Relaxed point defects in RbCuPdSe5 (P21/m)

Each is one defect in a periodic cell, named by the atoms that it adds and removes. Nearby atoms may have rearranged, and its site needn't be the most stable one. Unless it was free, the lattice is the bulk crystal's, which may come from another functional.

Pd in place of one Cu atom (Cu5Pd7Rb6Se30, charge +1), relaxed in r2SCAN+rVV10:
48
Lattice="6.2611 7.274 0.0358 4.2549 0 8.8177 8.2674 -7.274 -8.7461" pbc="T T T"
Cu 11.92 -1.833 -7.717
Se 13.059 -0.004 -6.745
Se 8.738 -1.853 -5.223
Rb 8.966 -5.531 -4.727
Rb 5.506 -1.695 -4.031
Rb 11.93 -1.754 -3.873
Se 11.995 1.876 -3.399
Se 12.058 -5.314 -3.304
Se 7.608 -3.557 -2.083
Se 7.797 -0.117 -1.907
Se 7.836 3.706 -1.86
Se 14.14 -3.423 -1.759
Se 14.214 0.138 -1.579
Se 9.398 -1.89 -1.475
Se 3.208 -1.827 -1.423
Se 15.804 -1.683 -1.209
Se 11.231 1.742 -1.164
Se 5.046 1.827 -1.175
Se 11.404 -5.401 -1.041
Cu 8.769 1.77 -0.885
Pd 8.742 -5.044 -0.563
Pd 0.074 0.02 0.042
Pd 6.22 -0.02 -0.012
Pd 6.241 3.62 0.032
Pd 12.406 3.599 -0.023
Pd 12.467 -0.026 0.087
Pd 12.599 -3.62 0.163
Cu 9.855 -1.953 0.854
Cu 9.907 5.393 0.93
Se 7.379 -1.884 1.142
Se 7.462 5.405 1.231
Se 13.712 -1.768 1.359
Se 3.021 1.792 1.421
Se 9.226 1.764 1.427
Se 15.668 1.7 1.727
Se 4.622 0.025 1.874
Se 10.797 -0.019 1.886
Se 4.646 3.526 1.931
Se 10.88 3.496 1.915
Se 10.951 -3.701 2.026
Se 6.72 -1.943 3.393
Se 6.827 5.367 3.502
Rb 6.847 1.758 3.991
Rb 13.071 1.758 4.037
Rb 9.904 5.499 4.901
Se 9.948 1.848 5.384
Se 5.869 -0.035 6.945
Cu 6.832 1.895 7.918

Pd in place of one Cu atom (Cu5Pd7Rb6Se30, charge +3), relaxed in r2SCAN+rVV10:
48
Lattice="6.2611 7.274 0.0358 4.2549 0 8.8177 8.2674 -7.274 -8.7461" pbc="T T T"
Cu 11.899 -1.837 -7.779
Se 12.99 0.036 -6.873
Se 8.726 -1.869 -5.28
Rb 8.917 -5.48 -4.71
Rb 11.867 -1.816 -3.987
Rb 5.616 -1.834 -3.949
Se 11.918 1.874 -3.47
Se 12.095 -5.4 -3.332
Se 7.883 -0.05 -1.85
Se 7.948 3.712 -1.857
Se 14.062 -3.587 -1.838
Se 7.887 -3.442 -1.77
Se 14.085 -0.215 -1.766
Se 3.266 -1.781 -1.448
Se 15.748 -1.853 -1.271
Se 9.562 -1.787 -1.31
Se 5.098 1.813 -1.173
Se 11.499 1.848 -1.188
Se 11.303 -5.467 -1.132
Cu 8.87 1.821 -0.807
Pd 13.974 1.804 -0.391
Pd 6.143 -3.345 0.026
Pd 6.304 3.628 0.002
Pd 12.512 -3.701 0.085
Pd 12.368 -0.272 0.058
Pd 6.297 0.064 0.075
Cu 3.7 -1.83 0.859
Cu 9.93 -1.804 0.995
Se 7.47 5.455 1.174
Se 13.691 -1.916 1.332
Se 7.451 -1.713 1.335
Se 3.032 1.826 1.404
Se 15.564 1.75 1.546
Se 9.306 1.837 1.482
Se 10.866 -3.756 1.929
Se 4.618 0.089 1.891
Se 4.68 3.556 1.88
Se 10.894 0.061 2.013
Se 10.899 3.601 1.984
Se 6.773 5.49 3.408
Se 6.755 -1.834 3.541
Rb 6.929 1.819 3.999
Rb 13.116 1.829 4.001
Rb 9.856 5.462 4.924
Se 10.085 1.748 5.42
Se 5.872 -0.04 6.883
Cu 6.886 1.836 7.891
Pd 4.303 0.025 8.769

Pd in place of one Cu atom (Cu5Pd7Rb6Se30, charge +2, atomic moments summing to 0.8 μB), relaxed in r2SCAN+rVV10:
48
Lattice="6.2611 7.274 0.0358 4.2549 0 8.8177 8.2674 -7.274 -8.7461" pbc="T T T"
Cu 11.913 -1.844 -7.712
Se 13.03 -0.013 -6.726
Se 8.714 -1.867 -5.249
Rb 8.959 -5.546 -4.763
Rb 5.483 -1.684 -4.026
Rb 11.915 -1.756 -3.874
Se 12.039 1.867 -3.41
Se 11.971 -5.305 -3.262
Se 7.656 -3.55 -2.107
Se 7.782 -0.113 -1.915
Se 7.825 3.706 -1.857
Se 14.134 -3.422 -1.739
Se 14.249 0.147 -1.583
Se 9.403 -1.867 -1.479
Se 3.19 -1.819 -1.419
Se 15.806 -1.696 -1.205
Se 11.251 1.724 -1.187
Se 5.05 1.833 -1.163
Se 11.381 -5.4 -1.008
Cu 8.777 1.77 -0.899
Pd 8.823 -5.028 -0.564
Pd 6.207 -0.036 -0.019
Pd 6.236 3.632 0.04
Pd 12.463 3.567 -0.047
Pd 12.491 -0.027 0.072
Pd 6.275 7.25 0.08
Pd 12.543 -3.569 0.155
Cu 9.857 -1.951 0.851
Cu 9.918 5.387 0.924
Se 7.389 -1.891 1.124
Se 7.459 5.411 1.237
Se 13.717 -1.767 1.356
Se 3.032 1.786 1.426
Se 9.241 1.767 1.409
Se 15.666 1.726 1.765
Se 4.625 0.017 1.877
Se 10.816 -0.004 1.87
Se 4.647 3.519 1.942
Se 10.918 3.49 1.886
Se 10.953 -3.674 2.067
Se 6.713 -1.953 3.363
Se 6.813 5.37 3.497
Rb 6.836 1.755 4.013
Rb 13.071 1.762 4.056
Rb 9.903 5.492 4.889
Se 9.95 1.854 5.402
Se 5.849 -0.039 6.972
Cu 6.838 1.895 7.919

Pd in place of one Se atom (Cu6Pd7Rb6Se29, charge +2), relaxed in r2SCAN+rVV10:
48
Lattice="6.2611 7.274 0.0358 4.2549 0 8.8177 8.2674 -7.274 -8.7461" pbc="T T T"
Cu 11.891 -1.876 -7.893
Se 13.141 -0.036 -6.875
Se 8.883 -1.792 -5.341
Rb 9.036 -5.364 -4.769
Rb 5.63 -1.696 -4.089
Rb 12.004 -1.684 -3.899
Se 12.001 1.862 -3.513
Se 7.756 -3.538 -2.033
Se 7.88 -0.089 -1.934
Se 7.899 3.675 -1.917
Se 14.007 -3.698 -1.822
Se 14.331 0.076 -1.817
Se 11.744 -5.413 -1.46
Se 3.323 -1.909 -1.481
Se 9.456 -1.866 -1.484
Se 15.808 -1.936 -1.489
Se 11.329 1.798 -1.258
Se 5.128 1.829 -1.241
Cu 8.888 1.78 -0.948
Pd 16.345 0.325 -0.43
Cu 14.523 2.146 -0.384
Pd 6.172 -3.592 -0.091
Pd 6.291 -0.003 -0.052
Pd 12.585 0.027 -0.055
Pd 6.301 3.624 -0.033
Pd 12.46 -3.601 0.068
Cu 9.907 -1.868 0.835
Cu 3.699 -1.846 0.843
Se 7.437 -1.838 1.129
Se 7.523 5.436 1.125
Se 13.703 -1.826 1.204
Se 3.076 1.783 1.353
Se 9.311 1.776 1.367
Se 15.594 1.81 1.687
Se 4.696 0.042 1.843
Se 10.937 0.042 1.775
Se 4.655 3.547 1.821
Se 10.912 3.535 1.884
Se 10.925 -3.678 1.962
Se 6.79 -1.868 3.377
Se 6.849 5.545 3.388
Rb 6.827 1.837 3.941
Rb 13.083 1.794 4
Rb 9.976 5.405 4.811
Se 9.963 1.859 5.308
Se 6.062 -0.113 6.813
Cu 6.953 1.792 7.847
Pd 4.477 0.044 8.696

Pd in place of one Se atom (Cu6Pd7Rb6Se29, charge -2), loosely relaxed in r2SCAN+rVV10:
48
Lattice="6.2611 7.274 0.0358 4.2549 0 8.8177 8.2674 -7.274 -8.7461" pbc="T T T"
Pd 14.462 0.047 -8.641
Cu 11.715 -1.792 -7.823
Se 12.774 0.064 -6.844
Rb 8.989 -5.83 -4.929
Se 8.525 -2.561 -4.603
Rb 5.518 -1.387 -3.982
Rb 11.841 -1.907 -3.913
Se 12.279 2.433 -3.381
Se 11.949 -5.491 -3.264
Pd 7.769 -3.481 -2.364
Se 14.246 0.035 -1.942
Se 14.111 -3.539 -1.764
Se 8.001 -0.141 -1.804
Se 7.933 3.691 -1.799
Se 9.464 -2.043 -1.392
Se 15.752 -1.798 -1.387
Se 3.226 -1.784 -1.333
Se 5.126 1.785 -1.215
Se 11.402 1.918 -1.218
Se 11.253 -5.362 -0.988
Cu 8.969 1.786 -0.888
Cu 14.83 1.965 -0.658
Pd 12.61 0.109 -0.139
Pd 6.373 -3.706 0.02
Pd 6.325 -0.062 -0.012
Pd 6.259 3.618 0.02
Pd 12.525 -3.529 0.173
Cu 10.079 -1.96 0.923
Cu 9.858 5.415 1.035
Se 7.575 -1.882 1.165
Se 13.593 -1.621 1.293
Se 3.05 1.765 1.348
Se 7.389 5.451 1.264
Se 9.351 1.734 1.442
Se 15.454 1.852 1.577
Se 11.078 0.023 1.783
Se 4.553 3.604 1.806
Se 4.698 0.031 1.887
Se 10.881 3.544 2
Se 11.114 -3.674 2.244
Se 6.775 -1.84 3.425
Se 6.814 5.324 3.551
Rb 6.797 1.844 3.975
Rb 13.177 1.813 4.09
Rb 9.953 5.454 4.881
Se 9.952 1.975 5.315
Se 5.8 -0.055 6.973
Cu 6.92 1.831 7.835

Pd in place of one Se atom (Cu6Pd7Rb6Se29, charge -4), loosely relaxed in r2SCAN+rVV10:
48
Lattice="6.2611 7.274 0.0358 4.2549 0 8.8177 8.2674 -7.274 -8.7461" pbc="T T T"
Cu 11.977 -1.755 -7.89
Se 12.86 0.122 -6.805
Se 8.957 -1.694 -5.104
Rb 8.863 -5.443 -4.733
Rb 12.068 -1.785 -3.943
Rb 5.78 -1.685 -3.863
Se 11.849 1.817 -3.465
Se 11.866 -5.633 -2.953
Se 14.303 -3.506 -1.973
Se 7.847 -3.642 -1.909
Se 14.194 -0.06 -1.821
Se 7.89 3.751 -1.831
Se 7.951 -0.117 -1.729
Se 3.22 -1.755 -1.488
Se 10.007 -2.776 -1.402
Se 15.889 -1.719 -1.408
Se 5.008 1.819 -1.248
Se 11.314 1.793 -1.168
Cu 8.818 1.836 -0.834
Pd 11.163 -4.882 -0.722
Cu 14.747 1.772 -0.496
Pd 6.18 0.039 -0.028
Pd 12.547 3.609 0.028
Pd 6.194 3.663 -0.029
Pd 12.526 -0.016 0.05
Pd 12.543 -6.978 0.212
Pd 13.313 -3.825 0.413
Cu 9.944 -1.886 0.861
Cu 3.577 -1.837 0.86
Se 7.497 -1.786 1.078
Se 7.404 5.478 1.185
Se 2.786 1.932 1.323
Se 13.818 -1.677 1.41
Se 9.288 1.837 1.469
Se 11.178 -3.83 1.608
Se 15.281 1.694 1.729
Se 4.525 0.067 1.818
Se 4.557 3.576 1.839
Se 10.859 0.005 1.865
Se 10.917 3.597 1.901
Se 7.034 -1.852 3.427
Se 6.932 5.345 3.508
Rb 6.619 1.76 3.921
Rb 12.916 1.783 4.177
Rb 10.037 5.453 4.768
Se 9.71 1.903 5.248
Se 5.527 0.116 6.817
Cu 6.824 1.822 7.81

Pd in place of one Se atom (Cu6Pd7Rb6Se29, charge +1, atomic moments summing to 0.8 μB), loosely relaxed in r2SCAN+rVV10:
48
Lattice="6.2611 7.274 0.0358 4.2549 0 8.8177 8.2674 -7.274 -8.7461" pbc="T T T"
Cu 11.903 -1.896 -7.867
Se 13.113 0 -6.916
Se 8.904 -1.778 -5.332
Rb 9.011 -5.372 -4.756
Rb 5.656 -1.706 -4.086
Rb 12.002 -1.67 -3.922
Se 11.983 1.894 -3.514
Se 7.773 -3.512 -2.026
Se 7.874 -0.07 -1.924
Se 14.263 -0.016 -1.868
Se 7.917 3.684 -1.907
Se 14.037 -3.678 -1.833
Se 11.72 -5.412 -1.466
Se 15.866 -1.985 -1.466
Se 3.321 -1.884 -1.488
Se 9.454 -1.845 -1.471
Se 5.128 1.837 -1.231
Se 11.336 1.802 -1.25
Cu 8.896 1.786 -0.947
Pd 16.302 0.299 -0.459
Cu 14.507 2.076 -0.479
Pd 6.183 -3.599 -0.084
Pd 0.222 0.042 -0.099
Pd 6.282 0.004 -0.039
Pd 12.569 0.019 -0.043
Pd 6.317 3.624 -0.021
Pd 12.494 -3.619 0.065
Cu 9.909 -1.867 0.848
Cu 3.692 -1.845 0.837
Se 7.436 -1.836 1.131
Se 7.52 5.442 1.145
Se 13.717 -1.825 1.202
Se 3.077 1.792 1.361
Se 9.302 1.775 1.371
Se 15.567 1.857 1.603
Se 10.926 0.04 1.798
Se 4.679 3.539 1.848
Se 10.939 -3.681 1.945
Se 4.681 0.039 1.852
Se 10.902 3.537 1.879
Se 6.811 -1.862 3.39
Se 6.872 5.526 3.417
Rb 6.823 1.829 3.955
Rb 13.087 1.797 3.984
Rb 9.991 5.406 4.822
Se 9.957 1.855 5.311
Se 6.042 -0.088 6.82
Cu 6.955 1.804 7.857

Pd in place of one Se atom (Cu6Pd7Rb6Se29, charge -1, atomic moments summing to 0.7 μB), relaxed in r2SCAN+rVV10:
48
Lattice="6.2611 7.274 0.0358 4.2549 0 8.8177 8.2674 -7.274 -8.7461" pbc="T T T"
Cu 11.737 -1.826 -7.754
Se 12.793 0.066 -6.852
Rb 8.964 -5.739 -4.91
Se 8.625 -2.328 -4.714
Rb 11.894 -1.877 -3.89
Rb 5.507 -1.441 -3.947
Se 11.964 -5.469 -3.326
Se 12.317 2.369 -3.299
Pd 7.804 -3.469 -2.401
Se 14.121 -3.546 -1.752
Se 7.961 -0.113 -1.826
Se 14.188 -0.009 -1.817
Se 7.926 3.7 -1.814
Se 9.455 -1.992 -1.448
Se 3.218 -1.781 -1.344
Se 15.745 -1.797 -1.296
Se 5.123 1.812 -1.215
Se 11.266 -5.391 -1.068
Se 11.429 1.845 -1.145
Cu 8.972 1.799 -0.909
Cu 14.899 1.977 -0.722
Pd 6.398 -3.716 0.013
Pd 6.301 -0.039 -0.021
Pd 12.567 0.004 0.027
Pd 6.267 3.63 0.022
Pd 12.504 -3.598 0.129
Pd 18.717 0.033 0.143
Cu 10.008 -1.908 0.87
Cu 9.871 5.424 1.018
Se 7.536 -1.852 1.146
Se 7.401 5.463 1.254
Se 13.6 -1.803 1.397
Se 3.067 1.779 1.363
Se 9.342 1.79 1.424
Se 15.483 1.877 1.534
Se 4.692 0.038 1.884
Se 10.935 0.03 1.875
Se 4.607 3.576 1.853
Se 10.938 3.558 1.955
Se 10.964 -3.705 2.087
Se 6.777 -1.866 3.41
Se 6.799 5.366 3.531
Rb 6.824 1.828 3.983
Rb 13.187 1.769 4.091
Rb 9.936 5.464 4.878
Se 9.964 1.965 5.321
Se 5.817 -0.053 6.971
Cu 6.928 1.828 7.849

Pd in place of one Se atom (Cu6Pd7Rb6Se29, charge -3, atomic moments summing to 0.7 μB), loosely relaxed in r2SCAN+rVV10:
48
Lattice="6.2611 7.274 0.0358 4.2549 0 8.8177 8.2674 -7.274 -8.7461" pbc="T T T"
Cu 11.986 -1.739 -7.866
Se 12.868 0.137 -6.784
Se 8.982 -1.638 -5.088
Rb 8.885 -5.439 -4.724
Rb 5.759 -1.81 -3.945
Rb 12.072 -1.789 -3.912
Se 11.866 1.808 -3.467
Se 11.85 -5.61 -2.895
Se 14.387 -3.481 -1.953
Se 7.816 -3.662 -1.897
Se 7.913 -0.109 -1.793
Se 14.2 -0.059 -1.803
Se 7.91 3.725 -1.828
Se 3.24 -1.786 -1.515
Se 9.92 -2.629 -1.398
Se 15.921 -1.688 -1.38
Se 5.026 1.779 -1.221
Se 11.318 1.77 -1.178
Cu 8.85 1.77 -0.889
Pd 11.121 -4.812 -0.706
Cu 14.748 1.774 -0.471
Pd 6.228 -0.029 -0.015
Pd 12.516 3.589 0.043
Pd 6.198 3.666 -0.042
Pd 12.517 -0.033 0.057
Pd 12.476 -6.959 0.179
Pd 13.308 -3.784 0.394
Cu 3.586 -1.808 0.811
Cu 9.965 -1.887 0.894
Se 7.497 -1.859 1.143
Se 7.396 5.513 1.121
Se 2.822 1.923 1.329
Se 13.828 -1.662 1.424
Se 9.268 1.824 1.443
Se 11.22 -3.812 1.627
Se 15.293 1.701 1.738
Se 4.558 0.065 1.83
Se 4.575 3.579 1.834
Se 10.858 0.026 1.884
Se 10.859 3.592 1.89
Se 6.908 5.374 3.437
Se 6.964 -1.851 3.458
Rb 6.673 1.777 3.933
Rb 12.953 1.824 4.135
Rb 9.984 5.376 4.775
Se 9.759 1.819 5.28
Se 5.444 0.171 6.768
Cu 6.814 1.805 7.825

Se in place of one Rb atom (Cu6Pd6Rb5Se31, charge +1), relaxed in r2SCAN+rVV10:
48
Lattice="6.2611 7.274 0.0358 4.2549 0 8.8177 8.2674 -7.274 -8.7461" pbc="T T T"
Cu 11.907 -1.842 -7.848
Se 12.964 0.045 -6.925
Se 8.981 -2.305 -5.108
Se 9.247 -4.621 -4.579
Rb 5.675 -1.822 -3.922
Rb 12.056 -1.661 -3.871
Se 11.386 -5.231 -3.783
Se 12.093 1.858 -3.269
Se 7.937 3.659 -1.861
Se 14.162 -3.608 -1.805
Se 7.92 -0.094 -1.841
Se 7.767 -3.566 -1.7
Se 14.102 -0.056 -1.732
Se 3.253 -1.833 -1.435
Se 11.268 -5.389 -1.273
Se 9.47 -1.871 -1.309
Se 15.72 -1.816 -1.331
Se 5.136 1.792 -1.195
Se 11.367 1.772 -1.033
Cu 8.905 1.784 -0.808
Cu 15.16 1.83 -0.849
Pd 12.481 -3.651 -0.006
Pd 6.289 -0.027 0.025
Pd 6.299 3.627 -0.016
Pd 12.535 -0.067 0.189
Pd 12.446 3.645 0.185
Cu 3.607 -1.826 0.895
Cu 9.883 -1.863 1.028
Se 7.409 5.497 1.145
Se 13.732 -1.976 1.305
Se 7.42 -1.833 1.293
Se 3.064 1.789 1.381
Se 9.257 1.766 1.52
Se 15.563 1.754 1.472
Se 4.677 3.539 1.847
Se 10.902 -3.783 1.897
Se 4.653 0.052 1.864
Se 10.863 0.025 2.007
Se 10.79 3.582 2.02
Se 6.805 5.469 3.392
Se 6.783 -1.796 3.557
Rb 6.827 1.809 3.993
Rb 13.187 1.931 4.045
Rb 9.871 5.446 4.894
Se 10.009 1.808 5.355
Se 5.928 -0.071 6.883
Cu 6.953 1.789 7.866
Pd 4.215 0 8.657

Se in place of one Rb atom (Cu6Pd6Rb5Se31, charge +3), loosely relaxed in r2SCAN+rVV10:
48
Lattice="6.2611 7.274 0.0358 4.2549 0 8.8177 8.2674 -7.274 -8.7461" pbc="T T T"
Pd 14.491 -0.032 -8.706
Cu 11.974 -1.866 -7.769
Se 12.974 0.04 -6.779
Se 8.684 -1.892 -5.374
Se 7.972 -5.304 -3.968
Rb 11.848 -1.87 -3.932
Rb 5.585 -1.608 -3.94
Se 11.965 2.014 -3.589
Se 11.815 -5.4 -3.358
Se 8.073 -3.449 -1.852
Se 7.82 3.76 -1.855
Se 14.078 -3.625 -1.78
Se 14.363 -0.201 -1.804
Se 7.857 -0.013 -1.821
Se 3.198 -1.781 -1.392
Se 15.84 -2.026 -1.254
Se 9.575 -1.637 -1.32
Se 11.404 1.79 -1.214
Se 11.304 -5.466 -1.098
Se 5.04 1.814 -1.087
Cu 8.938 1.904 -0.958
Cu 15.102 1.83 -0.748
Pd 6.382 -3.716 -0.049
Pd 12.663 0.01 -0.031
Pd 12.468 -3.623 0.076
Pd 6.232 -0.024 0.054
Pd 6.272 3.603 0.082
Cu 3.626 -1.829 0.929
Cu 9.87 -1.852 0.995
Se 7.429 -1.87 1.224
Se 7.436 5.44 1.247
Se 13.725 -1.824 1.255
Se 9.353 1.786 1.36
Se 2.992 1.801 1.568
Se 15.58 1.779 1.625
Se 10.992 0.046 1.821
Se 10.972 3.551 1.825
Se 4.619 0.049 1.927
Se 10.939 -3.684 2.014
Se 4.688 3.518 1.984
Se 6.76 -1.942 3.459
Se 6.735 5.451 3.461
Rb 6.886 1.748 4.013
Rb 13.025 1.788 4.002
Rb 9.842 5.541 4.841
Se 9.978 1.891 5.494
Se 5.829 -0.044 6.976
Cu 6.824 1.812 8.053

Se in place of one Rb atom (Cu6Pd6Rb5Se31, charge -1), loosely relaxed in r2SCAN+rVV10:
48
Lattice="6.2611 7.274 0.0358 4.2549 0 8.8177 8.2674 -7.274 -8.7461" pbc="T T T"
Cu 11.893 -1.766 -7.769
Se 12.955 0.08 -6.776
Se 8.701 -1.67 -5.299
Se 9.828 -5.315 -4.134
Rb 5.638 -1.851 -3.92
Rb 11.799 -1.919 -3.912
Se 12.016 -5.454 -3.492
Se 12.123 1.818 -3.373
Se 7.838 3.683 -1.896
Se 7.836 -3.578 -1.762
Se 14.162 -3.494 -1.797
Se 7.879 -0.081 -1.844
Se 14.079 -0.031 -1.799
Se 3.211 -1.877 -1.397
Se 9.459 -1.831 -1.299
Se 15.751 -1.719 -1.28
Se 5.052 1.783 -1.256
Cu 9.106 -5.454 -1.102
Se 11.495 -5.456 -1.055
Se 11.33 1.85 -1.145
Cu 8.878 1.824 -0.907
Pd 6.224 -0.007 0.001
Pd 6.218 3.578 -0.022
Pd 12.582 -3.603 0.12
Pd 12.479 0.023 0.078
Pd 12.465 3.671 0.113
Pd 6.294 7.229 0.091
Cu 9.889 -1.841 1.026
Cu 9.825 5.41 0.964
Se 7.405 -1.799 1.269
Se 13.688 -1.736 1.296
Se 2.935 1.792 1.302
Se 7.382 5.344 1.25
Se 9.226 1.819 1.432
Se 15.626 1.809 1.385
Se 4.544 0.072 1.817
Se 4.561 3.52 1.823
Se 10.943 -3.72 1.969
Se 10.864 0.086 1.979
Se 10.824 3.559 1.979
Se 6.745 -1.811 3.537
Se 6.662 5.304 3.479
Rb 6.851 1.759 3.93
Rb 13.203 1.856 3.987
Rb 9.777 5.56 4.82
Se 9.983 1.828 5.302
Se 5.855 -0.128 6.941
Cu 6.849 1.818 7.78

Se in place of one Rb atom (Cu6Pd6Rb5Se31, charge -3), loosely relaxed in r2SCAN+rVV10:
48
Lattice="6.2611 7.274 0.0358 4.2549 0 8.8177 8.2674 -7.274 -8.7461" pbc="T T T"
Pd 14.505 -0.004 -8.689
Cu 11.909 -1.806 -7.762
Se 12.927 0.056 -6.79
Se 8.78 -1.603 -5.34
Se 9.015 -5.458 -4.782
Rb 11.844 -1.983 -3.874
Rb 5.722 -1.795 -3.913
Se 13.157 1.86 -3.703
Se 12.058 -5.492 -3.339
Se 7.81 -3.639 -1.898
Se 14.089 -0.012 -1.924
Se 14.176 -3.568 -1.798
Se 7.893 -0.058 -1.78
Se 7.801 3.702 -1.834
Se 3.187 -1.847 -1.413
Se 15.815 -1.83 -1.267
Se 9.534 -1.743 -1.29
Se 5.027 1.769 -1.152
Se 11.269 1.874 -1.247
Se 11.336 -5.437 -1.107
Cu 8.912 1.86 -0.862
Cu 15.141 1.805 -0.797
Pd 6.214 -0.058 0.049
Pd 12.492 0.082 -0.01
Pd 6.192 3.609 0.038
Pd 12.464 3.626 0.035
Pd 12.519 -3.596 0.062
Cu 9.842 5.423 0.947
Cu 9.904 -1.79 1.023
Se 7.429 -1.866 1.241
Se 13.68 -1.71 1.209
Se 7.379 5.398 1.246
Se 2.893 1.761 1.486
Se 9.213 1.849 1.508
Se 15.59 1.831 1.508
Se 4.56 0.039 1.89
Se 4.572 3.522 1.923
Se 10.937 -3.658 1.951
Se 10.893 0.133 1.953
Se 10.846 3.57 1.962
Se 6.724 5.266 3.496
Se 6.848 -1.88 3.552
Rb 6.806 1.727 3.975
Rb 13.197 1.87 4.135
Rb 9.824 5.543 4.854
Se 9.874 1.845 5.365
Se 5.816 -0.053 6.912
Cu 6.841 1.799 7.974

Se in place of one Rb atom (Cu6Pd6Rb5Se31, charge +2, atomic moments summing to 0.7 μB), loosely relaxed in r2SCAN+rVV10:
48
Lattice="6.2611 7.274 0.0358 4.2549 0 8.8177 8.2674 -7.274 -8.7461" pbc="T T T"
Cu 11.961 -1.801 -7.754
Se 12.989 0.051 -6.748
Se 8.745 -1.759 -5.361
Se 7.849 -5.417 -3.89
Rb 11.868 -1.922 -3.918
Rb 5.641 -1.675 -3.924
Se 11.854 1.882 -3.585
Se 11.825 -5.425 -3.323
Se 7.805 3.752 -1.867
Se 14.094 -3.628 -1.758
Se 8.128 -3.509 -1.85
Se 14.381 -0.187 -1.84
Se 7.855 0.004 -1.825
Se 3.179 -1.791 -1.404
Se 9.579 -1.599 -1.338
Se 15.859 -2.051 -1.241
Se 11.389 1.839 -1.209
Se 11.33 -5.468 -1.052
Se 5.03 1.806 -1.106
Cu 8.933 1.913 -0.96
Cu 15.156 1.778 -0.709
Pd 6.37 -3.666 -0.088
Pd 6.225 -0.029 0.03
Pd 12.672 0.074 -0.049
Pd 12.482 -3.596 0.096
Pd 6.259 3.597 0.07
Pd 6.226 7.218 0.054
Cu 3.616 -1.823 0.92
Cu 9.924 -1.871 0.964
Se 7.46 -1.851 1.199
Se 13.732 -1.77 1.244
Se 7.435 5.412 1.253
Se 9.361 1.8 1.362
Se 2.986 1.798 1.568
Se 15.601 1.802 1.643
Se 11 0.057 1.804
Se 10.977 3.571 1.814
Se 4.625 0.048 1.914
Se 10.962 -3.681 2.036
Se 4.657 3.536 1.955
Se 6.801 -1.926 3.447
Se 6.736 5.431 3.478
Rb 6.834 1.757 4.004
Rb 12.967 1.822 3.986
Rb 9.852 5.543 4.831
Se 9.915 1.877 5.451
Se 5.815 -0.051 6.965
Cu 6.81 1.79 8.065

Se in place of one Rb atom (Cu6Pd6Rb5Se31, charge -2, atomic moments summing to 0.6 μB), loosely relaxed in r2SCAN+rVV10:
48
Lattice="6.2611 7.274 0.0358 4.2549 0 8.8177 8.2674 -7.274 -8.7461" pbc="T T T"
Cu 11.883 -1.843 -7.774
Se 12.924 0.029 -6.838
Se 8.799 -1.638 -5.33
Se 8.882 -5.614 -4.893
Rb 11.871 -1.904 -3.862
Rb 5.741 -1.843 -3.895
Se 13.11 1.779 -3.74
Se 11.911 -5.441 -3.379
Se 14.113 -0.017 -1.907
Se 14.162 -3.568 -1.804
Se 7.911 -3.544 -1.76
Se 7.884 -0.027 -1.766
Se 7.816 3.693 -1.843
Se 3.177 -1.833 -1.426
Se 15.809 -1.86 -1.282
Se 11.356 1.93 -1.254
Se 9.503 -1.739 -1.246
Se 5.038 1.777 -1.168
Se 11.332 -5.445 -1.104
Cu 8.994 1.87 -0.908
Cu 15.125 1.79 -0.761
Pd 12.513 0.107 -0.006
Pd 6.21 3.594 0.032
Pd 6.239 -3.598 0.064
Pd 12.512 -3.599 0.057
Pd 6.215 -0.021 0.067
Cu 9.841 5.431 0.935
Cu 9.863 -1.776 1.074
Se 13.675 -1.721 1.21
Se 7.386 5.39 1.226
Se 7.409 -1.812 1.309
Se 2.931 1.777 1.444
Se 9.232 1.849 1.474
Se 15.597 1.821 1.539
Se 10.931 -3.651 1.945
Se 4.551 0.044 1.889
Se 10.901 0.146 1.935
Se 4.596 3.518 1.928
Se 10.845 3.581 1.959
Se 6.716 5.234 3.467
Se 6.825 -1.848 3.602
Rb 6.79 1.723 4.003
Rb 13.19 1.871 4.12
Rb 9.812 5.534 4.86
Se 9.901 1.819 5.363
Se 5.823 -0.069 6.915
Cu 6.848 1.793 7.932
Pd 10.489 7.247 8.847

Se in place of one Cu atom (Cu5Pd6Rb6Se31, charge +1), loosely relaxed in r2SCAN+rVV10:
48
Lattice="6.2611 7.274 0.0358 4.2549 0 8.8177 8.2674 -7.274 -8.7461" pbc="T T T"
Cu 11.941 -1.698 -7.841
Se 13.033 0.101 -6.751
Se 8.755 -1.611 -5.246
Rb 9.012 -5.464 -4.866
Rb 11.827 -2.062 -4.077
Rb 5.555 -1.835 -3.984
Se 12.143 -5.419 -3.278
Se 11.941 1.663 -3.332
Se 13.621 -0.244 -1.977
Se 7.839 -0.177 -1.908
Se 7.906 3.698 -1.869
Se 7.725 -3.565 -1.814
Se 14.179 -3.502 -1.792
Se 15.184 1.562 -1.471
Se 3.271 -1.852 -1.364
Se 9.518 -1.91 -1.325
Se 15.676 -1.619 -1.331
Se 5.126 1.819 -1.188
Se 11.173 1.811 -1.088
Se 11.579 -5.346 -0.986
Cu 8.723 1.746 -0.816
Pd 6.281 -0.004 0.023
Pd 6.3 3.634 0
Pd 12.28 -0.062 0.057
Pd 0.102 0.01 0.067
Pd 12.432 3.625 0.084
Pd 12.656 -3.511 0.168
Cu 3.645 -1.8 0.964
Cu 9.924 -1.827 0.981
Se 7.416 -1.86 1.24
Se 13.734 -1.637 1.331
Se 7.47 5.417 1.261
Se 3.069 1.843 1.362
Se 9.191 1.833 1.494
Se 15.803 1.929 1.666
Se 4.648 3.617 1.82
Se 4.665 0.099 1.899
Se 10.808 0.104 2.029
Se 10.847 3.567 1.976
Se 11.079 -3.597 2.086
Se 6.719 -1.831 3.478
Se 6.827 5.399 3.522
Rb 13.164 1.879 3.943
Rb 6.904 1.814 4.043
Rb 9.906 5.499 4.96
Se 10.086 1.716 5.391
Se 5.942 -0.082 6.964
Cu 6.938 1.858 7.852
